Relaxed surfaces of Nb2GaC (P63/mmc)

Miller indices refer to the conventional cell with roughly a = 3.1 Å, c = 13.6 Å. A slab's termination, or an adsorbate's site, needn't be the most stable one. Unless it was free, the lattice is the bulk crystal's, which may come from another functional.

A (10-10) slab (8 C, 8 Ga and 16 Nb atoms), relaxed in r2SCAN:
32
Lattice="3.1387 0 0 0 13.5513 0 0 0 26.5589" pbc="T T F"
Ga 1.569 3.388 7.558
Nb 0 1.28 8.508
Nb 0 5.496 8.508
C 1.569 6.842 9.1
C 1.569 13.485 9.1
Nb 0 7.953 10.103
Nb 0 12.374 10.103
Ga 0 3.388 10.23
Ga 1.569 10.164 10.886
Nb 1.569 1.186 11.041
Nb 1.569 5.59 11.041
C 0 6.817 11.934
C 0 13.51 11.934
Ga 1.569 3.388 12.782
Nb 1.569 8.011 12.851
Nb 1.569 12.316 12.851
Nb 0 1.235 13.708
Nb 0 5.541 13.708
Ga 0 10.164 13.777
C 1.569 0.042 14.624
C 1.569 6.734 14.624
Nb 0 7.962 15.518
Nb 0 12.366 15.518
Ga 0 3.388 15.673
Ga 1.569 10.164 16.328
Nb 1.569 1.177 16.456
Nb 1.569 5.598 16.456
C 0 0.066 17.459
C 0 6.709 17.459
Nb 1.569 8.056 18.051
Nb 1.569 12.271 18.051
Ga 0 10.164 19.001

A (0001) slab (2 C, 2 Ga and 4 Nb atoms), relaxed in r2SCAN with the first 3 atoms held:
8
Lattice="3.1387 0 0 -1.5694 2.7182 0 0 0 26.1637" pbc="T T F"
C 0 0 10.778
Nb 0 1.812 11.998
Ga 1.569 0.906 14.166
Ga 0 1.812 7.385
Nb 1.569 0.906 9.56
Nb 0 1.812 16.352
C 0 0 17.593
Nb 1.569 0.906 18.733

A (10-12) slab (10 C, 10 Ga and 20 Nb atoms), relaxed in r2SCAN:
40
Lattice="3.1387 0 0 0 14.6012 0 0 0 27.4616" pbc="T T F"
Nb 0 4.27 7.568
Ga 0 1.62 8.26
C 1.569 5.253 8.532
Nb 1.569 13.938 8.473
C 0 12.486 8.563
Nb 1.569 11.124 9.131
Ga 0 8.71 9.176
Nb 0 6.001 9.827
Nb 1.569 3.41 9.926
Ga 1.569 0.794 10.782
Nb 0 13.009 10.849
C 0 4.28 11.191
C 1.569 11.537 11.237
Ga 1.569 7.74 11.507
Nb 0 10.093 11.647
Nb 0 2.469 12.441
Nb 1.569 5.068 12.476
Ga 0 14.39 13.298
Nb 1.569 12.05 13.358
C 1.569 3.252 13.731
C 0 10.553 13.731
Nb 1.569 9.056 14.103
Ga 0 6.716 14.163
Nb 1.569 1.437 14.986
Nb 0 4.036 15.02
Nb 0 11.012 15.814
Ga 1.569 13.366 15.954
C 1.569 9.569 16.225
C 0 2.225 16.27
Nb 0 8.096 16.613
Ga 1.569 5.711 16.68
Nb 1.569 3.095 17.536
Nb 0 0.503 17.635
Nb 1.569 9.982 18.331
Ga 0 12.396 18.286
C 1.569 1.252 18.93
C 0 8.62 18.898
Nb 1.569 7.168 18.989
Ga 0 4.885 19.201
Nb 0 2.235 19.894

A (10-13) slab (20 C, 20 Ga and 40 Nb atoms), relaxed in r2SCAN:
80
Lattice="3.1387 0 0 0 31.6314 0 0 0 26.4252" pbc="T T F"
C 0 5.672 7.398
Nb 0 3.888 8.268
Ga 1.569 9.206 8.408
Nb 1.569 19.715 8.442
Ga 0 24.825 8.403
C 0 28.723 8.375
Nb 1.569 6.413 8.461
C 1.569 13.077 8.502
Nb 1.569 30.176 8.51
Ga 0 0.862 8.727
Nb 0 14.534 8.662
Nb 1.569 27.287 8.73
Nb 0 11.62 8.793
Ga 1.569 16.846 8.807
Nb 0 22.115 8.854
C 1.569 4.464 9.571
C 0 20.167 9.786
Nb 1.569 2.433 10.527
Ga 0 7.823 10.529
Nb 0 18.226 10.749
Ga 1.569 23.568 10.668
Nb 0 28.894 10.711
Nb 1.569 13.149 10.828
C 0 11.631 10.942
C 1.569 27.369 10.868
Nb 0 5.021 10.991
Ga 1.569 31.278 11.009
Nb 1.569 10.137 11.081
Nb 0 25.868 11.071
Ga 0 15.486 11.203
Nb 1.569 20.78 11.185
C 0 3.03 11.922
C 1.569 18.807 12.15
Nb 0 1.047 12.872
Ga 1.569 6.363 12.938
Nb 1.569 27.554 13.038
Nb 0 11.75 13.126
Nb 1.569 16.837 13.099
Ga 0 22.174 13.087
C 1.569 10.21 13.213
C 0 26.025 13.213
Nb 1.569 3.582 13.326
Nb 0 8.669 13.3
Ga 0 29.877 13.338
Nb 1.569 24.497 13.387
Ga 1.569 14.057 13.488
Nb 0 19.372 13.553
C 1.569 1.613 14.275
C 0 17.39 14.503
Ga 0 4.934 15.222
Nb 1.569 31.271 15.24
Nb 1.569 10.283 15.344
Nb 0 15.398 15.435
Ga 1.569 20.773 15.416
Nb 0 26.183 15.354
C 0 8.788 15.483
Nb 1.569 7.27 15.598
C 1.569 24.682 15.557
Nb 0 2.193 15.676
Nb 0 23.157 15.714
Ga 1.569 28.482 15.757
Ga 0 12.596 15.896
Nb 1.569 17.987 15.898
C 0 0.252 16.639
C 1.569 15.955 16.854
Ga 1.569 3.573 17.618
Nb 0 8.799 17.633
Nb 0 29.936 17.571
Ga 0 19.558 17.698
Nb 1.569 24.763 17.695
Nb 0 5.886 17.763
C 1.569 7.343 17.923
Nb 1.569 21.875 17.916
Nb 1.569 0.704 17.983
Ga 1.569 11.213 18.017
Nb 1.569 14.006 17.964
C 0 23.328 18.05
Ga 0 27.226 18.022
Nb 0 16.532 18.157
C 0 14.747 19.027

A (10-17) slab (28 C, 28 Ga and 56 Nb atoms), relaxed in r2SCAN:
112
Lattice="6.2774 0 0 1.5694 23.3599 0 0 0 25.9328" pbc="T T F"
C 1.583 1.778 7.556
Nb 3.149 23.081 7.647
Nb 1.252 3.801 7.862
Ga 1.854 6.621 7.95
Nb 1.609 10.986 7.883
Nb 4.749 10.984 7.885
Ga 3.564 18.751 7.935
C 6.322 12.435 8.139
C 3.174 12.422 8.155
Ga 5.628 6.202 8.278
Ga 1.389 17.749 8.533
Nb 1.61 13.686 8.902
C 1.553 22.802 8.9
C 4.738 22.953 8.933
Nb 4.749 13.651 8.954
Nb 3.094 1.744 9.111
Nb 1.627 20.651 9.102
Nb 4.678 20.791 9.112
Nb 6.355 1.614 9.158
Nb 3.183 8.59 9.273
Nb 6.31 8.62 9.299
Ga 3.158 4.609 9.462
Ga 3.206 15.895 9.722
Ga 5.78 4.163 9.804
C 1.626 10.012 9.752
C 4.74 10.042 9.759
Ga 6.283 15.833 9.756
Nb 3.17 11.477 10.291
Nb 6.32 11.487 10.285
Nb 6.289 22.85 10.423
C 6.286 20.651 10.525
C 3.135 20.701 10.588
Nb 3.134 22.881 10.602
Nb 3.14 18.515 10.73
Nb 6.248 18.468 10.68
Nb 1.526 6.335 10.882
Nb 4.705 6.392 10.945
C 3.112 7.82 11.287
C 6.291 7.841 11.333
Ga 4.692 2.127 11.37
Ga 1.618 2.204 11.369
Ga 1.585 13.502 11.592
Ga 4.733 13.453 11.621
Nb 1.584 9.282 11.778
Nb 4.718 9.283 11.783
Nb 1.538 20.652 12.071
Nb 4.722 20.657 12.066
Nb 1.584 16.245 12.215
Nb 4.72 16.241 12.199
C 1.543 18.445 12.187
C 4.706 18.448 12.225
Nb 3.139 4.19 12.504
Nb 6.278 4.182 12.563
Ga 6.238 0.007 12.845
Ga 3.163 0.006 12.851
C 1.569 5.647 12.966
C 4.708 5.647 12.966
Ga 3.178 11.287 13.088
Ga 6.253 11.289 13.082
Nb 3.138 7.112 13.37
Nb 6.277 7.104 13.429
C 3.165 16.209 13.746
C 6.28 16.206 13.707
Nb 3.124 18.409 13.718
Nb 6.265 18.413 13.734
Nb 3.171 14.003 13.861
Nb 6.263 13.998 13.867
Nb 4.698 2.011 14.15
Nb 1.555 2.012 14.154
Ga 3.123 21.152 14.341
Ga 6.253 21.202 14.311
C 3.126 3.453 14.599
C 6.304 3.474 14.645
Ga 1.521 9.09 14.563
Ga 4.725 9.168 14.563
Nb 4.711 4.903 14.988
Nb 1.613 4.959 15.05
Nb 1.568 16.14 15.203
Nb 1.575 11.773 15.331
C 1.573 13.953 15.345
Nb 4.738 16.186 15.253
C 4.699 14.003 15.407
Nb 4.697 11.804 15.509
Nb 4.666 23.167 15.647
Nb 7.816 23.178 15.641
Ga 3.636 7.131 16.129
C 1.513 1.283 16.181
C 4.676 1.253 16.174
Ga 1.502 18.759 16.21
Ga 4.703 18.822 16.177
Ga 6.259 6.686 16.471
Nb 3.106 2.674 16.634
Nb 6.233 2.705 16.659
Nb 6.322 9.551 16.821
Nb 3.061 9.681 16.775
Nb 6.307 13.863 16.821
Nb 3.081 14.003 16.83
C 6.248 11.702 17
C 3.155 11.852 17.033
Nb 3.098 20.968 17.031
Nb 6.237 21.004 16.978
Ga 3.319 16.906 17.4
Ga 3.788 5.093 17.655
C 1.534 22.233 17.778
C 4.663 22.219 17.794
Nb 4.667 0.311 18.048
Ga 1.285 4.673 17.983
Ga 1.144 15.903 17.998
Nb 1.53 0.309 18.05
Nb 1.886 7.493 18.071
Nb 1.559 11.573 18.286
C 1.556 9.516 18.377

A (11-28) slab (18 C, 18 Ga and 36 Nb atoms), relaxed in r2SCAN:
72
Lattice="5.4364 0 0 0 18.4733 0 0 0 24.6337" pbc="T T F"
Nb 4.559 8.845 7.634
Nb 0.878 18.082 7.634
C 0.229 7.101 7.666
C 5.207 16.337 7.666
Ga 2.115 2.075 7.877
Ga 3.322 11.312 7.877
Nb 0.966 5.209 8.087
Nb 4.47 14.446 8.087
Nb 1.895 7.984 8.646
Nb 3.541 17.221 8.646
Ga 4.606 1.434 8.745
Ga 0.831 10.67 8.745
C 2.711 5.993 8.788
C 2.726 15.23 8.788
Nb 3.564 4.047 9.226
Nb 1.872 13.284 9.226
Nb 4.509 6.891 9.593
Nb 0.927 16.127 9.593
C 0.002 4.924 9.964
C 5.435 14.16 9.964
Ga 1.728 0.32 10.093
Ga 3.708 9.556 10.093
Nb 0.871 2.973 10.355
Nb 4.565 12.21 10.355
Nb 1.771 5.864 10.853
Nb 3.665 15.101 10.853
C 2.699 3.886 11.154
Ga 0.893 8.525 11.165
C 2.737 13.123 11.154
Ga 4.543 17.762 11.165
Nb 3.619 1.91 11.495
Nb 1.818 11.147 11.495
Nb 4.536 4.799 11.935
Nb 0.9 14.035 11.935
C 0 2.837 12.317
Ga 3.665 7.456 12.317
C 0 12.074 12.317
Ga 1.771 16.692 12.317
Nb 0.9 0.876 12.699
Nb 4.536 10.113 12.699
Nb 1.818 3.764 13.139
Nb 3.619 13.001 13.139
C 2.737 1.788 13.48
Ga 0.893 6.386 13.468
C 2.699 11.025 13.48
Ga 4.543 15.623 13.468
Nb 1.771 9.047 13.781
Nb 3.665 18.284 13.781
Nb 4.565 2.702 14.279
Nb 0.871 11.938 14.279
Ga 3.708 5.355 14.541
Ga 1.728 14.592 14.541
C 5.435 0.751 14.67
C 0.002 9.988 14.67
Nb 4.509 8.021 15.041
Nb 0.927 17.257 15.041
Nb 1.872 1.627 15.408
Nb 3.564 10.864 15.408
C 2.711 8.918 15.846
C 2.726 18.155 15.846
Ga 0.831 4.241 15.889
Ga 4.606 13.477 15.889
Nb 1.895 6.927 15.988
Nb 3.541 16.164 15.988
Nb 4.47 0.465 16.546
Nb 0.966 9.702 16.546
Ga 3.322 3.599 16.757
Ga 2.115 12.836 16.757
Nb 4.559 6.066 17
C 0.229 7.811 16.968
Nb 0.878 15.303 17
C 5.207 17.047 16.968

A (10-13) slab (10 C, 10 Ga and 20 Nb atoms), relaxed in r2SCAN with the first 16 atoms held:
40
Lattice="3.1387 0 0 1.5694 15.8157 0 0 0 25.5016" pbc="T T F"
C 3.139 3.003 11.125
Nb 3.139 1.023 12.048
Ga 1.569 6.373 12.095
Nb 3.139 11.722 12.142
C 1.569 10.21 12.289
Nb 3.139 8.697 12.436
Nb 1.569 3.581 12.53
Ga 1.569 14.047 12.483
C 1.569 1.601 13.454
Ga 3.139 4.971 14.424
Nb 3.139 15.437 14.377
Nb 1.569 10.321 14.471
C 3.139 8.808 14.618
Nb 1.569 7.295 14.765
Ga 3.139 12.645 14.812
Nb 3.139 2.179 14.859
Nb 3.139 3.922 7.436
Ga 1.569 9.085 7.461
C 1.569 13.019 7.502
Nb 3.139 14.475 7.646
Ga 3.139 0.997 7.802
Nb 3.139 11.568 7.822
Nb 1.569 6.356 7.874
C 1.569 4.384 8.771
Nb 1.569 2.427 9.717
Ga 3.139 7.788 9.71
Nb 1.569 13.116 9.834
C 3.139 11.594 9.964
Nb 1.569 10.092 10.135
Nb 3.139 4.986 10.177
Ga 3.139 15.48 10.164
C 3.139 0.158 15.808
Ga 1.569 3.706 16.68
Nb 3.139 8.884 16.768
Nb 1.569 14.022 16.915
Nb 3.139 5.991 16.959
Nb 1.569 0.726 17.115
C 1.569 7.445 17.096
Ga 1.569 11.275 17.112
C 3.139 14.759 17.979

A (10-14) slab (10 C, 10 Ga and 20 Nb atoms), relaxed in r2SCAN:
40
Lattice="3.1387 0 0 0 17.374 0 0 0 24.674" pbc="T T F"
Nb 0 3.75 7.529
Ga 0 6.622 7.475
C 0 10.504 7.943
C 0 1.85 8.149
Nb 1.569 9.026 8.084
Nb 1.569 11.935 8.283
Ga 0 14.213 8.814
Nb 0 17.278 8.806
Ga 1.569 5.106 9.425
Nb 1.569 2.325 9.557
C 1.569 0.197 10.201
Nb 0 7.323 10.208
C 1.569 8.827 10.218
Nb 0 10.357 10.267
Nb 1.569 15.478 10.85
Ga 1.569 12.663 10.927
Nb 0 0.558 11.677
Ga 0 3.384 11.675
Nb 1.569 5.628 12.274
C 0 7.168 12.337
C 0 15.855 12.337
Nb 1.569 8.707 12.4
Ga 0 10.951 12.999
Nb 0 13.777 12.997
Ga 1.569 1.672 13.747
Nb 1.569 16.231 13.824
Nb 0 3.978 14.407
C 1.569 5.509 14.455
Nb 0 7.012 14.466
C 1.569 14.138 14.473
Nb 1.569 12.01 15.117
Ga 1.569 9.229 15.249
Ga 0 0.122 15.86
Nb 0 14.432 15.868
Nb 1.569 2.401 16.391
C 0 12.485 16.525
Nb 1.569 5.309 16.59
C 0 3.831 16.731
Nb 0 10.585 17.145
Ga 0 7.713 17.199

A (11-26) slab (16 C, 16 Ga and 32 Nb atoms), relaxed in r2SCAN:
64
Lattice="5.4364 0 0 0 16.5016 0 0 0 25.0902" pbc="T T F"
C 5.225 16.353 7.473
Ga 4.668 3.55 8.116
Nb 3.733 6.277 8.095
Nb 4.479 14.599 8.068
Nb 3.698 0.93 8.216
Ga 3.32 11.64 8.224
Nb 4.445 9.139 8.336
C 0.054 7.313 8.508
C 2.751 15.56 8.609
Ga 1.771 2.855 9.072
Nb 0.952 0.08 9.215
Ga 0.845 11.044 9.184
Nb 0.863 5.486 9.308
Nb 1.772 8.331 9.341
Nb 1.861 13.725 9.359
C 2.716 6.438 9.953
C 0.025 14.711 9.96
Ga 4.631 1.908 10.568
Nb 3.598 4.542 10.574
Nb 4.572 12.785 10.606
Nb 4.525 7.469 10.652
Ga 3.6 10.131 10.677
Nb 3.683 15.72 10.69
C 0.004 5.543 11.248
C 2.751 13.817 11.281
Ga 1.802 1.013 11.823
Nb 0.931 3.66 11.848
Nb 1.841 6.581 11.914
Ga 0.976 9.263 11.865
Nb 1.824 11.919 11.877
Nb 0.918 14.852 11.954
C 2.733 4.654 12.541
C 0.015 12.934 12.549
Nb 3.637 2.736 13.136
Nb 4.543 5.669 13.213
Ga 3.694 8.325 13.225
Nb 4.559 11.008 13.176
Nb 3.649 13.929 13.243
Ga 4.521 0.074 13.267
C 0.033 3.771 13.81
C 2.722 12.045 13.842
Nb 0.965 1.868 14.4
Ga 0.882 7.458 14.413
Nb 1.807 10.119 14.438
Nb 1.854 4.804 14.484
Nb 0.88 13.047 14.516
Ga 1.913 15.68 14.522
C 2.743 2.877 15.131
C 5.435 11.151 15.137
Nb 4.579 3.863 15.731
Nb 4.491 9.257 15.75
Nb 3.581 12.103 15.782
Nb 3.671 1.007 15.876
Ga 3.563 6.544 15.906
Ga 4.489 14.733 16.018
C 0.033 2.028 16.481
C 2.772 10.275 16.582
Nb 1.727 8.449 16.754
Nb 0.98 0.157 16.875
Ga 0.602 5.948 16.867
Nb 1.761 2.989 17.022
Nb 1.014 11.312 16.995
Ga 1.95 14.039 16.975
C 2.506 1.235 17.617

A (20-21) slab (16 C, 16 Ga and 32 Nb atoms), relaxed in r2SCAN with the first 28 atoms held:
64
Lattice="3.1387 0 0 1.5694 27.2387 0 0 0 27.4107" pbc="T T F"
Nb 1.569 18.559 11.447
Ga 1.569 2.738 11.681
C 3.139 12.941 11.794
Ga 1.569 23.144 11.907
Nb 1.569 7.323 12.141
Nb 3.139 0.491 12.367
C 3.139 19.683 12.47
Nb 1.569 11.637 12.574
Nb 3.139 4.804 12.799
Ga 1.569 16.222 13.034
C 3.139 26.425 13.146
Ga 3.139 9.389 13.259
Nb 1.569 20.807 13.494
Nb 3.139 13.974 13.719
C 1.569 5.928 13.823
Nb 1.569 25.12 13.926
Nb 3.139 18.288 14.152
Ga 3.139 2.467 14.386
C 1.569 12.67 14.499
Ga 3.139 22.873 14.611
Nb 3.139 7.052 14.846
Nb 1.569 0.219 15.071
C 1.569 19.412 15.175
Nb 3.139 11.365 15.279
Nb 1.569 4.533 15.504
Ga 3.139 15.95 15.738
C 1.569 26.154 15.851
Ga 1.569 9.118 15.964
Nb 3.139 5.304 7.669
Ga 1.569 16.76 7.763
C 1.569 6.539 8.329
Nb 3.139 14.567 8.508
Nb 3.139 18.764 8.924
Ga 3.139 2.867 8.981
C 1.569 13.177 8.979
Nb 3.139 7.533 9.452
C 1.569 20.037 9.668
Nb 1.569 0.731 9.829
Nb 3.139 11.977 9.867
Nb 1.569 5.054 10.111
C 1.569 26.596 10.333
Ga 1.569 9.684 10.43
Ga 3.139 16.484 10.41
Nb 3.139 21.027 10.789
Nb 1.569 14.238 11.04
C 3.139 6.206 11.129
Nb 3.139 25.423 11.247
Nb 3.139 20.526 16.17
Nb 1.569 13.659 16.413
C 3.139 5.566 16.601
Nb 3.139 24.858 16.6
Nb 1.569 18.064 16.854
Ga 1.569 2.191 17.053
Ga 1.569 22.61 17.224
C 3.139 12.471 17.318
Nb 1.569 6.797 17.376
Nb 1.569 11.081 17.804
Nb 1.569 27.105 17.78
C 3.139 19.064 17.965
Ga 3.139 8.848 18.513
Nb 1.569 20.337 18.706
C 3.139 25.919 18.675
Nb 1.569 24.528 19.142
Ga 3.139 22.331 19.879

A (10-15) slab (24 C, 24 Ga and 48 Nb atoms), relaxed in r2SCAN with the first 34 atoms held:
96
Lattice="6.2774 0 0 1.5694 19.1926 0 0 0 26.2955" pbc="T T F"
Nb 1.569 1.154 11.229
Nb 4.708 1.154 11.229
Ga 1.569 3.968 11.484
Ga 4.708 3.968 11.484
C 3.139 18.202 11.644
C 6.277 18.202 11.644
Ga 3.139 13.244 11.804
Ga 6.277 13.244 11.804
Nb 3.139 16.057 12.059
Nb 6.277 16.057 12.059
Nb 3.139 6.14 12.379
Nb 6.277 6.14 12.379
C 1.569 7.643 12.604
C 4.708 7.643 12.604
Nb 3.139 9.147 12.828
Nb 6.277 9.147 12.828
Nb 1.569 18.422 13.148
Nb 4.708 18.422 13.148
Ga 3.139 2.043 13.403
Ga 6.277 2.043 13.403
C 1.569 16.277 13.563
C 4.708 16.277 13.563
Ga 1.569 11.319 13.723
Ga 4.708 11.319 13.723
Nb 1.569 14.132 13.979
Nb 4.708 14.132 13.979
Nb 1.569 4.215 14.298
Nb 4.708 4.215 14.298
C 3.139 5.718 14.523
C 6.277 5.718 14.523
Nb 1.569 7.222 14.747
Nb 4.708 7.222 14.747
Nb 3.139 16.497 15.067
Nb 6.277 16.497 15.067
Ga 4.245 17.851 7.475
Ga 1.883 7.799 7.595
Nb 1.272 5.013 7.672
C 1.587 3.009 7.841
Ga 5.563 7.535 7.861
C 4.715 2.749 7.96
Ga 6.411 16.871 8.199
Nb 4.655 0.774 8.269
Nb 1.568 0.919 8.274
Nb 3.164 10.041 8.577
Nb 6.327 10.074 8.608
C 1.624 11.543 8.645
C 4.751 11.535 8.631
Nb 6.322 12.922 9.13
Nb 3.159 3.172 9.234
Nb 3.186 12.89 9.172
Nb 6.224 3.091 9.288
Ga 3.118 5.991 9.372
C 6.256 0.92 9.695
C 3.135 1.016 9.726
Ga 6.053 5.795 9.687
Ga 1.616 15.188 9.705
Ga 4.679 15.221 9.688
Nb 1.592 17.984 10.142
Nb 4.702 18.028 10.197
Nb 1.548 8.036 10.456
Nb 4.7 8.066 10.479
C 3.126 9.541 10.671
C 6.278 9.549 10.692
Nb 1.575 11.041 10.926
Nb 4.709 11.053 10.925
Ga 1.587 0.094 15.289
Ga 4.727 0.093 15.292
Ga 3.017 9.385 15.542
C 3.132 14.361 15.485
C 6.266 14.352 15.504
Ga 6.239 9.435 15.609
Nb 3.106 12.186 15.809
Nb 6.242 12.19 15.981
Nb 3.172 2.305 16.193
Nb 6.311 2.297 16.2
C 1.625 3.83 16.411
C 4.742 3.815 16.423
Nb 3.187 5.313 16.662
Nb 6.314 5.291 16.665
Nb 1.598 14.478 16.95
Nb 4.651 14.474 16.951
Ga 1.589 17.423 17.266
Ga 4.731 17.423 17.268
C 1.476 12.381 17.462
C 4.698 12.395 17.474
Ga 5.343 7.666 17.596
Nb 4.382 10.297 17.591
Ga 1.728 7.429 17.703
Nb 1.624 10.275 17.689
Nb 1.6 0.441 17.97
Nb 4.743 0.442 17.972
C 3.171 1.824 18.477
C 6.31 1.82 18.498
Nb 1.606 3.287 18.453
Nb 4.742 3.282 18.463
Nb 3.063 12.639 18.709

A (20-23) slab (16 C, 16 Ga and 32 Nb atoms), relaxed in r2SCAN with the first 31 atoms held:
64
Lattice="3.1387 0 0 1.5694 28.3029 0 0 0 26.5194" pbc="T T F"
Ga 1.569 1.417 11.104
Nb 3.139 10.764 11.078
Nb 1.569 20.372 11.13
C 3.139 4.922 11.212
Ga 1.569 8.427 11.321
Nb 3.139 17.774 11.294
Nb 1.569 27.383 11.347
C 3.139 25.953 11.863
Nb 1.569 5.829 12.431
Ga 3.139 15.177 12.405
Nb 1.569 24.524 12.379
C 1.569 18.682 12.514
Nb 3.139 3.231 12.596
Nb 1.569 12.84 12.648
Ga 3.139 22.187 12.622
C 3.139 11.41 13.164
Ga 3.139 0.634 13.707
Nb 1.569 9.981 13.68
Nb 3.139 19.589 13.733
C 1.569 4.139 13.815
Ga 3.139 7.644 13.924
Nb 1.569 16.991 13.897
Nb 3.139 26.6 13.95
C 1.569 25.17 14.466
Nb 3.139 5.046 15.034
Ga 1.569 14.393 15.008
Nb 3.139 23.741 14.982
C 3.139 17.899 15.117
Nb 1.569 2.448 15.199
Ga 1.569 21.404 15.225
Nb 3.139 12.057 15.251
Nb 3.139 4.726 7.657
Ga 3.139 2.071 8.465
C 1.569 5.811 8.548
Nb 3.139 28.111 8.891
Nb 1.569 18.518 8.956
C 1.569 26.67 9.118
Nb 3.139 6.561 9.845
Ga 1.569 15.835 9.814
Nb 3.139 25.358 9.801
C 3.139 19.568 9.854
Nb 1.569 3.997 9.995
Ga 1.569 22.956 10.065
Nb 3.139 13.554 10.208
C 1.569 12.105 10.427
C 1.569 10.649 15.757
Nb 3.139 9.217 16.253
Nb 1.569 18.848 16.314
Ga 3.139 28.182 16.256
C 3.139 3.259 16.471
Ga 1.569 6.881 16.456
Nb 1.569 25.772 16.527
Nb 3.139 16.263 16.594
C 3.139 24.463 17.209
Nb 1.569 23.02 17.43
Nb 1.569 4.328 17.46
Ga 3.139 13.634 17.558
Nb 1.569 11.207 17.835
C 1.569 17.101 17.827
Ga 3.139 20.76 17.829
C 3.139 9.88 18.496
Nb 1.569 8.426 18.683
Nb 3.139 18.158 18.714
Ga 3.139 6.109 18.959
